Relaxed structures from a DFT study of the intrinsic stacking fault on (111) in a random zinc-blende GaAs0.5P0.5 alloy

They can include metastable forms and reference structures, such as a clean host or a free molecule. Learned potentials proposed many of the starting structures, and made any amorphous part.

The alloy (36 As, 72 Ga and 36 P atoms), relaxed in r2SCAN:
144
Lattice="11.7903 -6.8071 0 0 13.6142 0 -1.965 1.1345 19.2861" pbc="T T T"
Ga 5.927 -1.171 0.44
Ga 1.916 -1.09 0.39
Ga 9.783 -1.116 0.363
Ga 0.012 2.229 0.398
Ga 7.804 2.24 0.427
Ga 2.015 5.705 0.439
Ga 5.907 5.658 0.356
Ga 9.813 5.731 0.383
Ga 7.811 9.036 0.41
Ga -0.008 9.083 0.424
Ga 3.967 9.058 0.427
Ga 3.991 2.299 0.462
As 1.983 -1.127 2.843
P 5.889 -1.127 2.823
As 9.802 -1.138 2.804
As 0.02 2.261 2.843
P 3.961 2.277 2.843
P 7.822 2.264 2.826
P 1.989 5.674 2.816
As 5.894 5.673 2.813
As 9.816 5.675 2.844
P 3.939 9.079 2.816
P 7.83 9.078 2.801
As 0.003 9.059 2.862
Ga 5.891 -3.394 3.562
Ga 9.771 -3.437 3.602
Ga 3.972 0.037 3.636
Ga 7.812 0.027 3.591
Ga 2.032 3.434 3.608
Ga 0.038 6.747 3.618
Ga 3.899 6.836 3.588
Ga 5.89 3.375 3.655
Ga 9.764 3.362 3.669
Ga 7.851 6.87 3.661
Ga 2.014 10.19 3.664
Ga 0.008 13.599 3.726
As 9.831 -3.444 6.047
P 3.908 0.015 6.014
As 7.844 0.044 6.026
P 5.9 3.409 6.029
P 9.819 3.425 6.045
As 3.941 6.805 6.027
P 7.891 6.792 6.03
P 1.949 10.237 6.036
As 5.878 10.212 6
As 1.992 3.378 6.056
As 0.001 6.818 6.052
P -0.002 13.577 6.088
Ga 7.856 -2.255 6.824
Ga 3.88 -2.229 6.784
Ga 5.829 1.167 6.8
Ga 7.857 4.536 6.778
Ga 5.96 7.909 6.807
Ga 1.978 8.007 6.835
Ga -0.01 11.334 6.847
Ga 1.95 1.067 6.859
Ga 9.821 1.208 6.869
Ga 0.016 4.531 6.905
Ga 3.981 4.516 6.885
Ga 9.838 7.866 6.879
As 3.894 -2.242 9.224
P 1.929 1.132 9.239
P 9.858 1.149 9.242
As 5.875 1.158 9.23
As 7.874 4.543 9.227
As 5.922 7.908 9.241
P -0.004 11.354 9.244
P 9.873 -5.694 9.253
As 7.898 -2.264 9.251
P 0.016 4.52 9.27
P 3.913 4.52 9.262
As 1.934 7.932 9.265
Ga 7.939 -4.578 10.027
Ga 5.892 -1.129 10.047
Ga 9.899 -1.095 10.027
Ga 7.914 2.24 10.019
Ga -0.001 2.276 10.043
Ga 3.855 2.277 10.019
Ga 3.935 9.077 10.025
Ga 1.907 -1.096 10.068
Ga 1.961 5.615 10.065
Ga 5.849 5.614 10.088
Ga 9.871 5.689 10.056
Ga -0.043 9.126 10.077
P 0.013 2.269 12.43
P 1.96 5.663 12.448
P 9.845 5.669 12.431
As 3.904 9.055 12.449
P 1.921 12.494 12.446
As 5.874 -1.127 12.481
As 9.869 -1.118 12.476
As 3.877 2.267 12.458
As 7.885 2.288 12.457
P 5.886 5.657 12.452
P -0.004 9.101 12.454
As 7.895 9.05 12.458
Ga -0.019 0.023 13.194
Ga 5.876 3.431 13.231
Ga 3.922 6.738 13.232
Ga 7.867 6.736 13.209
Ga 1.914 10.249 13.211
Ga 9.895 -3.434 13.283
Ga 3.855 -0.031 13.305
Ga 7.865 0.009 13.322
Ga 1.906 3.437 13.274
Ga 9.881 3.444 13.263
Ga 0.075 6.863 13.268
Ga 5.891 10.186 13.261
As 0.001 0.026 15.636
P 1.949 3.413 15.648
P 9.832 3.387 15.63
P 0.006 6.809 15.643
As 5.9 -3.383 15.689
P 9.866 -3.379 15.653
P 3.927 0.001 15.683
P 7.874 0.004 15.681
As 5.883 3.368 15.668
As 3.901 6.78 15.682
As 7.877 6.799 15.654
As 1.951 10.216 15.659
Ga 7.931 -2.244 16.418
Ga 9.84 1.134 16.389
Ga 2.008 1.174 16.433
Ga 0.017 4.553 16.418
Ga -0.056 11.334 16.443
Ga 9.834 -5.599 16.488
Ga 3.912 -2.215 16.533
Ga 5.896 1.067 16.49
Ga 3.88 4.489 16.516
Ga 7.903 4.492 16.451
Ga 1.906 7.924 16.517
Ga 5.889 7.933 16.52
As 9.838 1.137 18.847
P 9.804 -5.659 18.869
As 7.846 -2.292 18.866
As 1.988 1.148 18.887
P 5.865 1.124 18.886
As 0.032 4.547 18.879
P 3.932 4.533 18.899
As 7.831 4.543 18.894
P 1.988 7.946 18.903
P 5.879 7.939 18.894
P 3.929 11.337 18.922
As 0.007 11.352 18.885

The alloy (36 As, 72 Ga and 36 P atoms), relaxed in r2SCAN:
144
Lattice="11.7903 -6.8071 0 0 13.6142 0 0 -2.269 19.2862" pbc="T T T"
Ga 5.942 -1.18 0.444
Ga 1.921 -1.1 0.381
Ga 0.008 2.234 0.379
Ga 7.809 2.23 0.36
Ga 3.984 2.295 0.443
Ga 11.787 2.273 0.435
Ga 2.015 5.712 0.394
Ga 5.891 5.661 0.411
Ga 9.811 5.726 0.425
Ga 3.976 9.055 0.376
Ga 7.805 9.05 0.416
Ga 9.785 -1.102 0.454
P 7.84 -4.527 2.807
As 11.776 -4.55 2.815
As 1.972 -1.131 2.832
P 5.926 -1.14 2.832
P 9.792 -1.123 2.842
P 3.954 2.267 2.818
As 7.849 2.264 2.816
As 1.974 5.664 2.842
P 5.895 5.676 2.805
P 9.803 5.692 2.813
As 3.963 9.069 2.835
As 11.778 2.26 2.878
Ga 11.74 -6.837 3.633
Ga 5.936 -3.371 3.647
Ga 9.774 -3.376 3.567
Ga 3.996 0.024 3.598
Ga 2.008 3.352 3.613
Ga 5.859 3.434 3.588
Ga 7.849 6.822 3.553
Ga 7.848 -0.03 3.66
Ga 11.739 -0.048 3.69
Ga 9.809 3.47 3.654
Ga 3.981 6.782 3.674
Ga 1.983 10.197 3.704
P 5.872 -3.39 6.02
As 9.808 -3.361 6.009
As 3.958 -0.028 6.049
P 7.861 0.003 6.033
As 1.968 3.418 6.049
As 5.905 3.403 6.027
P 9.853 3.39 6.025
P 3.914 6.832 6.043
As 7.84 6.809 5.994
As 0.006 -0.041 6.068
P 11.789 0.017 6.059
P 1.969 10.175 6.074
Ga 9.815 -5.656 6.822
Ga 7.796 -2.239 6.799
Ga 9.82 1.133 6.774
Ga 7.924 4.507 6.806
Ga 3.943 4.603 6.84
Ga 1.957 7.935 6.848
Ga 5.846 7.981 6.787
Ga 3.914 -2.335 6.86
Ga 11.784 -2.202 6.871
Ga 1.986 1.131 6.904
Ga 5.943 1.113 6.884
Ga 0.015 11.263 6.876
As 9.86 -5.663 9.248
P 3.892 -2.268 9.24
As 7.84 -2.246 9.229
As 9.838 1.143 9.223
As 7.885 4.507 9.24
P 0.029 4.552 9.243
P 1.959 7.956 9.246
As 5.857 7.972 9.226
P 1.983 1.121 9.27
P 5.875 1.12 9.261
As 3.899 4.531 9.27
P 0.047 11.324 9.251
Ga 9.876 -1.161 10.017
Ga 1.962 -1.125 10.043
Ga 5.82 -1.124 10.016
Ga 0.073 2.309 10.026
Ga 9.903 5.635 10.022
Ga 5.9 5.676 10.027
Ga 7.856 -4.532 10.051
Ga 3.926 2.214 10.07
Ga 7.813 2.211 10.085
Ga 1.921 5.724 10.074
Ga 0.044 9.094 10.059
Ga 3.87 9.117 10.07
P 1.977 -1.135 12.432
P 1.962 5.696 12.45
P 0.019 9.07 12.435
P 3.886 9.089 12.447
As 7.841 -4.538 12.484
As 5.846 -1.138 12.455
As 9.85 -1.117 12.455
P 7.854 2.247 12.451
As 0.047 2.28 12.476
P 3.926 2.257 12.453
As 9.863 5.643 12.453
As 5.874 5.65 12.451
Ga 7.842 0.024 13.238
Ga 5.893 3.332 13.228
Ga 9.83 3.333 13.21
Ga 3.88 6.843 13.208
Ga 1.946 10.234 13.196
Ga 5.823 -3.435 13.301
Ga 9.833 -3.398 13.314
Ga 0.067 -0.034 13.288
Ga 3.874 0.029 13.273
Ga 2.038 3.46 13.269
Ga 0.056 6.843 13.259
Ga 7.862 6.775 13.268
P 3.915 0.006 15.646
P 1.965 3.409 15.644
P 0.005 6.79 15.625
As 1.964 10.24 15.638
P 5.897 -3.4 15.676
P 9.841 -3.4 15.672
P 0.033 0.024 15.659
As 7.849 -0.035 15.679
As 5.873 3.378 15.677
As 9.836 3.402 15.656
As 3.916 6.813 15.654
As 7.872 6.822 15.699
Ga 9.894 -5.636 16.433
Ga 3.977 -2.234 16.433
Ga 1.98 1.147 16.405
Ga 9.874 1.097 16.446
Ga 0.005 4.539 16.395
Ga 1.906 7.929 16.434
Ga 7.87 -2.345 16.488
Ga 5.84 1.093 16.516
Ga 3.878 4.516 16.503
Ga 7.85 4.526 16.548
Ga 5.883 7.998 16.518
Ga 0.003 11.416 16.495
As 9.805 -5.671 18.887
As 3.962 -2.265 18.888
P 7.843 -2.297 18.885
As 11.786 -2.266 18.859
As 1.995 1.143 18.859
P 5.89 1.141 18.899
As 9.809 1.147 18.888
P 3.962 4.538 18.885
P 7.837 4.533 18.931
P 11.764 4.546 18.878
As 1.969 7.943 18.873
P 5.9 7.938 18.9

The alloy (36 As, 72 Ga and 36 P atoms), relaxed in r2SCAN:
144
Lattice="11.7903 -6.8071 0 0 13.6142 0 1.965 1.1345 19.2862" pbc="T T T"
Ga 5.934 -1.181 0.388
Ga 9.779 -1.103 0.443
Ga 7.813 2.231 0.423
Ga 3.988 2.287 0.395
Ga 2.016 5.705 0.371
Ga 5.902 5.655 0.399
Ga 9.817 5.734 0.373
Ga 7.802 9.046 0.414
Ga 3.977 9.056 0.371
Ga 1.922 12.523 0.395
Ga 11.801 -4.572 0.453
Ga 11.784 2.285 0.493
P 11.771 -4.532 2.83
As 5.927 -1.145 2.842
P 9.806 -1.112 2.825
As 3.951 2.268 2.841
P 7.873 2.262 2.819
As 1.952 5.67 2.809
P 5.911 5.661 2.791
As 9.824 5.688 2.824
As 3.941 9.057 2.827
P 7.853 9.079 2.805
P 11.762 2.273 2.867
As 1.946 12.482 2.852
Ga 9.811 -3.39 3.545
Ga 11.744 0.025 3.589
Ga 1.921 3.375 3.618
Ga 5.961 3.431 3.61
Ga 9.805 3.376 3.638
Ga 3.976 6.751 3.614
Ga 7.815 6.835 3.577
Ga 3.944 -0.018 3.703
Ga 7.895 0.038 3.653
Ga 11.782 6.873 3.683
Ga 1.921 10.17 3.678
Ga 5.94 10.18 3.675
As 9.804 -3.402 5.989
P 7.835 0.016 6.024
As 11.775 0.04 6.024
P 9.822 3.409 6.018
As 3.936 6.821 6.05
As 7.864 6.804 6.019
P 11.821 6.792 6.043
P 5.876 10.234 6.043
P 3.932 -0.038 6.073
As 1.975 3.365 6.058
As 5.924 3.379 6.057
P 1.968 10.232 6.05
Ga 11.782 -2.258 6.823
Ga 7.809 -2.23 6.784
Ga 9.759 1.168 6.797
Ga 11.784 4.53 6.771
Ga 9.883 7.909 6.802
Ga 5.909 8.007 6.843
Ga 1.984 1.056 6.878
Ga 5.875 1.069 6.861
Ga 3.949 4.535 6.907
Ga 7.91 4.518 6.886
Ga 1.963 8.012 6.868
Ga 3.922 11.338 6.851
As 11.824 -2.266 9.249
As 7.82 -2.242 9.225
P 5.854 1.133 9.241
As 9.803 1.157 9.228
As 11.8 4.539 9.221
As 9.845 7.908 9.237
P 1.994 7.955 9.24
P 3.923 11.356 9.248
P 2.012 1.112 9.253
P 3.945 4.521 9.272
P 7.84 4.522 9.263
As 5.862 7.932 9.272
Ga 11.866 -4.582 10.021
Ga 9.82 -1.13 10.046
Ga 11.842 2.238 10.019
Ga 3.927 2.277 10.047
Ga 7.783 2.278 10.016
Ga 2.036 5.712 10.024
Ga 7.863 9.079 10.031
Ga 5.835 -1.095 10.07
Ga 5.889 5.616 10.07
Ga 9.779 5.613 10.085
Ga 3.884 9.125 10.076
Ga 2.006 12.495 10.055
P 5.854 -1.118 12.448
P 3.945 2.271 12.435
P 9.823 5.656 12.45
P 1.984 12.475 12.43
As 11.829 -4.569 12.452
As 9.81 -1.129 12.479
As 7.812 2.27 12.455
As 11.819 2.286 12.457
As 2.013 5.688 12.474
P 5.891 5.665 12.453
P 3.928 9.101 12.452
As 7.84 9.059 12.455
Ga 3.909 0.021 13.193
Ga 9.81 3.431 13.232
Ga 7.858 6.737 13.225
Ga 11.8 6.736 13.218
Ga 5.843 10.25 13.211
Ga 9.832 -3.43 13.264
Ga 7.792 -0.029 13.299
Ga 11.8 0.006 13.322
Ga 2.031 3.372 13.281
Ga 5.84 3.438 13.276
Ga 4.003 6.865 13.273
Ga 2.023 10.25 13.261
As 3.922 0.024 15.634
P 5.881 3.413 15.648
P 1.969 10.194 15.628
As 9.843 -3.386 15.693
P 7.865 0.003 15.673
P 11.807 0.002 15.682
P 1.995 3.429 15.651
As 9.818 3.369 15.671
P 3.927 6.812 15.65
As 7.837 6.778 15.672
As 11.807 6.801 15.668
As 5.874 10.217 15.657
Ga 11.865 -2.236 16.446
Ga 5.936 1.166 16.413
Ga 3.937 4.546 16.406
Ga 1.969 7.95 16.404
Ga 3.864 11.333 16.449
Ga 7.848 -2.218 16.505
Ga 9.837 1.066 16.488
Ga 1.974 1.217 16.499
Ga 7.816 4.493 16.516
Ga 11.839 4.491 16.458
Ga 5.845 7.917 16.5
Ga 9.813 7.932 16.533
P 7.866 -2.281 18.884
As 11.78 -2.276 18.905
As 5.917 1.133 18.859
P 9.81 1.12 18.886
P 1.95 1.162 18.883
As 3.947 4.537 18.859
P 7.872 4.538 18.9
As 11.773 4.54 18.902
P 5.932 7.939 18.88
P 9.8 7.939 18.91
As 1.959 7.961 18.87
As 3.925 11.35 18.894

The alloy (36 As, 72 Ga and 36 P atoms), relaxed in r2SCAN:
144
Lattice="11.7903 -6.8071 0 0 13.6142 0 0 -2.269 19.286" pbc="T T T"
Ga 7.809 4.559 0.33
Ga 3.983 -2.293 0.361
Ga 7.803 -2.245 0.429
Ga 1.923 1.116 0.355
Ga 5.94 1.168 0.416
Ga 0 4.546 0.371
Ga 3.981 4.568 0.422
Ga 2.012 7.913 0.394
Ga 9.81 7.891 0.405
Ga 5.898 7.953 0.397
Ga 0 11.389 0.383
Ga 9.779 1.098 0.452
P 9.803 -5.665 2.787
As 3.961 -2.276 2.813
P 7.839 -2.262 2.819
As 11.778 -2.25 2.808
As 1.969 1.149 2.799
P 5.922 1.132 2.8
P 9.793 1.105 2.845
As 7.846 4.529 2.782
As 11.781 4.542 2.831
P 3.956 4.555 2.809
As 1.975 7.926 2.844
P 5.901 7.948 2.798
Ga 11.737 -6.764 3.627
Ga 5.937 -3.435 3.635
Ga 9.777 -3.42 3.557
Ga 3.989 0.026 3.603
Ga 7.842 -0.008 3.636
Ga 9.811 3.344 3.641
Ga 5.856 3.368 3.579
Ga 2.01 3.453 3.595
Ga 3.991 6.786 3.648
Ga 7.856 6.847 3.559
Ga 11.739 0.024 3.678
Ga 1.981 10.217 3.693
P 5.868 -3.407 6.02
As 9.811 -3.368 6.01
P 7.857 0.003 6.026
As 1.97 3.437 6.044
As 5.903 3.386 6.028
P 9.857 3.364 6.025
P 3.917 6.835 6.034
As 7.846 6.809 6.009
As 0.007 -0.024 6.071
As 3.954 -0.027 6.061
P 11.788 0.035 6.061
P 1.967 10.177 6.074
Ga 9.816 -5.653 6.845
Ga 7.792 -2.246 6.786
Ga 9.815 1.122 6.797
Ga 7.927 4.495 6.795
Ga 3.949 4.607 6.838
Ga 5.847 7.972 6.802
Ga 3.913 -2.339 6.862
Ga 11.784 -2.191 6.866
Ga 1.986 1.145 6.907
Ga 5.943 1.105 6.9
Ga 1.96 7.938 6.854
Ga 0.012 11.266 6.864
P 3.891 -2.272 9.242
As 7.838 -2.248 9.221
As 9.835 1.134 9.24
As 7.887 4.5 9.234
P 0.028 4.554 9.241
P 1.962 7.956 9.25
As 5.856 7.966 9.238
P 0.045 11.323 9.243
As 9.861 -5.666 9.266
P 1.982 1.125 9.272
P 5.876 1.115 9.273
As 3.902 4.53 9.267
Ga 9.874 -1.168 10.025
Ga 1.961 -1.125 10.038
Ga 5.82 -1.13 10.02
Ga 0.074 2.313 10.032
Ga 9.903 5.628 10.025
Ga 5.904 5.67 10.03
Ga 7.854 -4.53 10.052
Ga 3.926 2.215 10.072
Ga 7.812 2.21 10.095
Ga 1.922 5.723 10.073
Ga 0.044 9.096 10.056
Ga 3.871 9.116 10.08
P 1.975 -1.131 12.428
P 1.965 5.7 12.448
P 0.019 9.075 12.431
As 7.842 -4.531 12.484
As 5.845 -1.137 12.459
As 9.849 -1.116 12.461
As 0.047 2.288 12.483
P 3.926 2.264 12.454
P 7.852 2.252 12.46
As 9.863 5.642 12.457
As 5.876 5.651 12.453
P 3.888 9.093 12.457
Ga 7.84 0.025 13.241
Ga 5.89 3.334 13.238
Ga 9.832 3.331 13.219
Ga 3.883 6.844 13.213
Ga 1.944 10.237 13.197
Ga 5.826 -3.433 13.31
Ga 9.831 -3.395 13.326
Ga 0.066 -0.031 13.287
Ga 3.871 0.034 13.27
Ga 2.04 3.466 13.272
Ga 0.058 6.847 13.254
Ga 7.863 6.78 13.263
P 3.91 0.008 15.641
P 1.968 3.413 15.648
P 0.009 6.789 15.62
As 1.96 10.238 15.639
P 5.902 -3.403 15.686
P 9.838 -3.402 15.686
P 0.032 0.022 15.66
As 7.844 -0.038 15.682
As 5.869 3.375 15.687
As 9.838 3.391 15.668
As 3.92 6.807 15.661
As 7.873 6.821 15.691
Ga 9.893 -5.644 16.432
Ga 3.976 -2.234 16.417
Ga 9.874 1.079 16.445
Ga 1.976 1.153 16.4
Ga 0.006 4.542 16.388
Ga 1.911 7.929 16.429
Ga 7.871 -2.338 16.502
Ga 5.835 1.087 16.514
Ga 3.878 4.514 16.517
Ga 7.851 4.529 16.531
Ga 5.887 7.993 16.516
Ga 0.001 11.416 16.495
As 11.787 -2.25 18.838
As 1.993 1.152 18.841
As 9.799 -5.682 18.873
As 3.956 -2.256 18.853
P 7.845 -2.28 18.894
P 5.881 1.133 18.885
As 9.815 1.121 18.875
P 3.959 4.537 18.893
P 7.84 4.543 18.896
P 11.765 4.548 18.867
As 1.972 7.94 18.857
P 5.91 7.932 18.887

The alloy (36 As, 72 Ga and 36 P atoms), relaxed in r2SCAN:
144
Lattice="11.7903 -6.8071 0 0 13.6142 0 1.965 1.1345 19.2859" pbc="T T T"
Ga 7.803 4.559 0.327
Ga 11.792 -2.27 0.367
Ga 7.804 -2.246 0.428
Ga 1.925 1.108 0.373
Ga 9.769 1.103 0.438
Ga 5.931 1.166 0.432
Ga 3.983 4.56 0.41
Ga 11.787 4.585 0.398
Ga 2.015 7.92 0.371
Ga 9.814 7.885 0.413
Ga 5.905 7.955 0.39
Ga 3.985 11.325 0.369
P 7.839 -2.264 2.816
As 11.782 -2.264 2.801
As 1.973 1.14 2.824
P 5.909 1.132 2.822
P 9.776 1.116 2.826
P 3.962 4.543 2.793
As 7.834 4.53 2.779
As 1.985 7.938 2.812
P 9.809 7.94 2.799
P 5.913 7.952 2.789
As 3.967 11.347 2.823
As 11.775 4.547 2.851
Ga 9.773 -3.427 3.554
Ga 7.837 -0.011 3.631
Ga 11.737 0.035 3.593
Ga 5.856 3.372 3.601
Ga 9.79 3.351 3.645
Ga 2.024 3.451 3.601
Ga 3.998 6.778 3.588
Ga 7.857 6.841 3.567
Ga 5.94 10.178 3.641
Ga 3.987 0.02 3.666
Ga 11.741 6.853 3.675
Ga 1.987 10.22 3.688
As 9.802 -3.41 6.006
P 7.819 0.002 6.02
As 11.775 0.052 6.034
P 9.821 3.402 6.03
As 3.94 6.825 6.04
As 7.876 6.803 6.019
P 11.816 6.791 6.047
P 5.877 10.232 6.029
P 3.938 -0.033 6.057
As 1.995 3.382 6.053
As 5.903 3.365 6.06
P 1.976 10.242 6.068
Ga 11.788 -2.254 6.815
Ga 7.804 -2.239 6.793
Ga 9.746 1.159 6.797
Ga 11.783 4.531 6.782
Ga 9.886 7.906 6.826
Ga 5.914 8.007 6.834
Ga 1.989 1.064 6.86
Ga 5.87 1.063 6.876
Ga 3.954 4.545 6.927
Ga 7.901 4.511 6.876
Ga 1.971 8.019 6.874
Ga 3.932 11.345 6.854
As 11.829 -2.265 9.245
As 7.82 -2.243 9.233
P 2.015 1.115 9.24
As 9.8 1.155 9.228
As 11.802 4.54 9.23
P 1.999 7.957 9.246
P 3.93 11.363 9.25
P 5.855 1.132 9.252
P 3.948 4.529 9.286
P 7.837 4.52 9.257
As 5.866 7.934 9.265
As 9.849 7.906 9.254
Ga 11.872 -4.579 10.023
Ga 9.822 -1.132 10.045
Ga 11.84 2.237 10.019
Ga 3.925 2.279 10.046
Ga 7.783 2.278 10.02
Ga 2.035 5.714 10.034
Ga 7.863 9.077 10.035
Ga 5.837 -1.095 10.084
Ga 5.893 5.62 10.074
Ga 9.775 5.608 10.09
Ga 3.89 9.129 10.075
Ga 2.01 12.5 10.053
P 3.938 2.27 12.434
P 1.983 12.476 12.429
As 11.828 -4.569 12.455
P 5.852 -1.121 12.46
As 9.805 -1.133 12.479
As 7.808 2.266 12.458
As 11.813 2.284 12.458
P 9.816 5.65 12.456
As 2.008 5.687 12.484
P 5.891 5.665 12.456
P 3.929 9.101 12.451
As 7.835 9.052 12.457
Ga 3.908 0.025 13.197
Ga 9.805 3.426 13.241
Ga 7.856 6.735 13.237
Ga 11.796 6.734 13.214
Ga 5.845 10.246 13.219
Ga 9.827 -3.433 13.262
Ga 7.791 -0.031 13.306
Ga 11.792 0.006 13.326
Ga 2.029 3.371 13.291
Ga 5.835 3.436 13.271
Ga 4.003 6.867 13.272
Ga 2.021 10.249 13.254
As 3.927 0.033 15.639
P 5.878 3.413 15.642
P 3.934 6.817 15.649
P 1.976 10.196 15.621
As 9.838 -3.387 15.69
P 7.867 0.004 15.683
P 11.801 0.004 15.686
P 1.998 3.427 15.663
As 9.814 3.368 15.681
As 7.839 6.779 15.686
As 11.806 6.799 15.663
As 5.885 10.214 15.666
Ga 11.857 -2.239 16.433
Ga 5.942 1.172 16.418
Ga 11.842 4.489 16.443
Ga 3.943 4.555 16.401
Ga 1.97 7.946 16.388
Ga 3.876 11.34 16.431
Ga 7.852 -2.214 16.515
Ga 9.833 1.068 16.503
Ga 1.969 1.208 16.499
Ga 7.804 4.489 16.512
Ga 5.847 7.917 16.513
Ga 9.82 7.934 16.53
As 3.959 4.545 18.842
As 1.958 7.958 18.837
P 7.874 -2.276 18.885
As 11.762 -2.284 18.874
P 1.942 1.143 18.874
As 5.92 1.148 18.857
P 9.801 1.123 18.895
P 7.847 4.529 18.882
As 11.779 4.531 18.873
P 5.929 7.938 18.887
P 9.809 7.945 18.894
As 3.935 11.354 18.858

The alloy (36 As, 72 Ga and 36 P atoms), relaxed in r2SCAN:
144
Lattice="11.7903 -6.8071 0 0 13.6142 0 -1.965 1.1345 19.2859" pbc="T T T"
Ga 3.982 -2.286 0.36
Ga 7.816 -2.248 0.408
Ga 1.917 1.111 0.376
Ga 9.779 1.107 0.422
Ga 5.929 1.175 0.432
Ga 0.002 4.535 0.367
Ga 3.983 4.557 0.416
Ga 7.803 4.561 0.355
Ga 2.016 7.918 0.378
Ga 5.913 7.944 0.386
Ga 9.811 7.882 0.425
Ga -0.004 11.394 0.392
As 3.96 -2.264 2.81
P 7.861 -2.269 2.789
As 1.953 1.144 2.827
P 5.908 1.146 2.822
P 9.791 1.122 2.803
As -0.01 4.54 2.803
P 3.959 4.537 2.8
As 7.838 4.533 2.818
As 1.979 7.933 2.823
P 5.928 7.933 2.781
P 9.806 7.936 2.817
As -0.023 11.36 2.843
Ga 9.782 -3.432 3.574
Ga 3.975 0.031 3.643
Ga 7.854 -0.009 3.568
Ga 5.849 3.381 3.644
Ga 2.016 3.454 3.612
Ga -0.063 6.83 3.603
Ga 4.004 6.776 3.582
Ga 7.867 6.846 3.63
Ga 5.952 10.175 3.567
Ga -0.06 0.038 3.698
Ga 9.805 3.34 3.656
Ga 1.973 10.226 3.676
As 9.833 -3.443 6.035
P 3.901 0.014 6.025
As 7.851 0.035 6.018
P 5.888 3.406 6.03
P 9.826 3.418 6.047
As -0.016 6.839 6.05
As 3.961 6.795 6.031
P 7.896 6.785 6.018
As 5.889 10.199 6.014
As 1.991 3.386 6.067
P 1.938 10.249 6.051
P -0.014 13.588 6.077
Ga 7.862 -2.259 6.832
Ga 3.884 -2.233 6.787
Ga 5.83 1.161 6.794
Ga 7.856 4.529 6.768
Ga 5.974 7.899 6.823
Ga 1.981 8.008 6.818
Ga 1.94 1.072 6.862
Ga 9.814 1.211 6.893
Ga 0.01 4.543 6.898
Ga 3.982 4.514 6.905
Ga 9.833 7.87 6.879
Ga -0.019 11.344 6.857
As 3.893 -2.243 9.228
P 1.923 1.133 9.242
As 5.875 1.156 9.226
As 7.872 4.541 9.221
P 9.868 -5.691 9.253
As 7.9 -2.263 9.257
P 9.851 1.152 9.258
P 0.012 4.528 9.267
P 3.91 4.52 9.275
As 1.935 7.931 9.253
As 5.925 7.904 9.252
P -0.009 11.362 9.252
Ga 7.939 -4.577 10.033
Ga 5.892 -1.13 10.049
Ga 9.898 -1.093 10.037
Ga 7.907 2.243 10.028
Ga -0.005 2.281 10.041
Ga 3.854 2.273 10.019
Ga 3.934 9.074 10.025
Ga 1.906 -1.095 10.074
Ga 1.958 5.619 10.067
Ga 5.852 5.609 10.095
Ga 9.865 5.693 10.058
Ga -0.04 9.128 10.073
P 0.013 2.271 12.43
P 1.962 5.665 12.45
P 9.845 5.669 12.433
P 0.002 9.101 12.45
As 3.909 9.052 12.45
As 5.878 -1.133 12.482
As 9.873 -1.12 12.487
As 3.882 2.264 12.458
As 7.884 2.286 12.464
P 5.891 5.651 12.459
As 7.9 9.046 12.462
P 1.924 12.493 12.453
Ga -0.02 0.025 13.195
Ga 5.875 3.427 13.243
Ga 3.927 6.736 13.233
Ga 7.869 6.734 13.218
Ga 1.918 10.246 13.215
Ga 9.895 -3.437 13.29
Ga 3.861 -0.032 13.308
Ga 7.865 0.006 13.327
Ga 1.909 3.437 13.269
Ga 9.884 3.442 13.257
Ga 0.077 6.867 13.272
Ga 5.896 10.181 13.265
As -0.006 0.034 15.638
P 1.947 3.416 15.641
P 9.831 3.388 15.623
P 0.003 6.817 15.648
As 5.903 -3.389 15.693
P 9.858 -3.381 15.66
P 3.932 0.003 15.684
P 7.868 0.002 15.687
As 5.879 3.368 15.682
As 3.906 6.781 15.684
As 7.874 6.8 15.664
As 1.951 10.213 15.663
Ga 7.928 -2.243 16.428
Ga 9.83 1.137 16.386
Ga 2.008 1.175 16.418
Ga 7.906 4.491 16.445
Ga 0.012 4.556 16.401
Ga -0.058 11.338 16.429
Ga 9.826 -5.598 16.5
Ga 3.918 -2.216 16.517
Ga 5.899 1.069 16.502
Ga 3.873 4.494 16.515
Ga 1.914 7.918 16.516
Ga 5.889 7.931 16.531
As 9.824 1.147 18.832
As 0.03 4.545 18.843
As 7.84 -2.292 18.868
P 5.871 1.128 18.893
As 1.987 1.154 18.857
P 3.921 4.536 18.887
As 7.845 4.537 18.874
P 2 7.936 18.891
P 5.885 7.939 18.896
P 9.799 7.952 18.875
P 3.944 11.334 18.886
As 0.004 11.351 18.856
